Relaxed structures: AlP0.6875Sb0.3125/AlAs0.25P0.4375Sb0.3125 on GaAs(001)

Each layer is strained to the substrate's lattice, and an alloy is one quasirandom cell.

Bulk AlAs0.25P0.4375Sb0.3125, strained in its (001) plane (16 Al, 4 As, 7 P and 5 Sb atoms), relaxed in r2SCAN+rVV10:
32
Lattice="7.9917 0 0 0 7.9917 0 0 0 11.5904" pbc="T T T"
Al 7.924 4.051 0.743
Al 7.981 7.939 0.804
Al 3.997 0.069 0.938
Al 4.064 3.908 0.876
As 1.959 4.021 2.184
P 6.037 4.023 2.193
P 1.954 7.964 2.178
P 6.031 7.969 2.185
Al 6.101 1.996 3.432
Al 1.88 1.933 3.493
Al 6.005 6.005 3.571
Al 1.991 6.062 3.629
P 4.028 6.052 4.945
Sb 4.017 1.969 4.981
As 7.958 1.958 4.968
P 7.965 6.034 4.954
Al 7.984 4.032 6.248
Al 3.997 4.174 6.369
Al 7.864 7.955 6.401
Al 4.153 7.842 6.521
Sb 1.952 4.005 7.955
Sb 6.035 4.004 7.957
Sb 1.971 7.976 7.955
P 6.052 7.971 7.952
Al 6.154 6.135 9.44
Al 6.003 1.848 9.459
Al 2.003 1.99 9.612
Al 1.815 5.993 9.598
As 4.042 1.959 10.982
As 7.955 1.97 10.977
Sb 4.028 6.011 10.95
P 7.933 6.024 10.996

A superlattice of the two layers (48 Al, 6 As, 30 P and 12 Sb atoms), relaxed in r2SCAN:
96
Lattice="7.9917 0 0 0 7.9917 0 0 0 34.473" pbc="T T T"
Al 0.121 7.926 0.634
Al 3.855 7.837 0.683
Al 0.01 4.064 0.78
Al 3.991 4.135 0.838
P 1.979 7.949 2.118
P 1.988 4.044 2.172
P 6.005 4.054 2.184
Sb 5.995 7.96 2.16
Al 1.998 1.98 3.454
Al 1.988 6.021 3.548
Al 5.987 2.139 3.611
Al 5.997 5.877 3.713
P 0.046 1.998 4.871
P 3.943 2 4.883
P 0.049 6.006 4.955
P 3.942 6.004 4.981
Al 0.142 3.982 6.203
Al 3.837 3.961 6.245
Al 0.014 0.024 6.291
Al 3.982 0.049 6.327
P 1.975 0.041 7.688
P 6.021 0.065 7.676
P 1.966 3.954 7.685
Sb 6.008 3.967 7.72
Al 1.988 5.975 8.953
Al 1.881 2.016 9.107
Al 5.993 6.177 9.119
Al 6.152 1.852 9.275
P 0.076 2.003 10.703
Sb 3.959 1.997 10.701
Sb 0.054 5.992 10.701
Sb 3.934 5.982 10.703
Al 0.189 0.143 12.181
Al 3.783 0.002 12.332
Al 0.009 3.86 12.264
Al 4.004 3.977 12.404
Sb 6.02 0.022 13.667
P 6.03 3.95 13.705
P 1.972 3.96 13.7
P 1.943 0.033 13.788
Al 1.99 2.026 15.137
Al 6.019 5.858 15.138
Al 1.967 5.963 15.06
Al 5.996 2.112 15.222
P 3.976 5.963 16.423
P 0.018 2.026 16.531
P 3.974 2.025 16.517
P 0.017 5.961 16.456
Al 3.997 4.024 17.845
Al 3.994 7.962 17.799
Al 7.989 7.955 17.799
Al 7.99 4.03 17.851
P 5.997 7.949 19.139
P 5.998 4.046 19.176
P 1.989 7.941 19.155
As 1.994 4.04 19.287
Al 6.05 1.992 20.412
Al 1.922 1.904 20.516
Al 5.999 6.011 20.592
Al 1.995 6.086 20.69
As 7.943 1.948 21.949
P 7.956 6.041 22.005
P 4.036 6.063 22.012
Sb 4.026 1.962 22.054
Al 7.981 4.014 23.292
Al 3.996 4.179 23.443
Al 7.863 7.971 23.454
Al 4.159 7.841 23.608
Sb 1.943 4.001 25.039
Sb 6.04 4 25.038
Sb 1.966 7.977 25.044
P 6.062 7.973 25.036
Al 6.158 6.138 26.537
Al 6.003 1.841 26.562
Al 2.006 1.987 26.725
Al 1.808 5.992 26.705
As 4.051 1.941 28.113
As 7.949 1.955 28.1
Sb 4.033 6.021 28.074
P 7.924 6.033 28.119
Al 7.901 4.047 29.452
Al 4.092 3.904 29.59
Al 7.981 7.936 29.564
Al 4 0.062 29.704
As 1.956 4.016 30.839
P 6.045 4.01 30.966
P 1.95 7.963 30.972
P 6.038 7.966 30.993
Al 1.869 2 32.23
Al 6.128 1.998 32.267
Al 1.988 5.976 32.36
Al 6.005 5.984 32.392
Sb 3.98 2.031 33.746
P 3.974 5.946 33.735
As 0.023 2.031 33.814
P 0.021 5.957 33.753
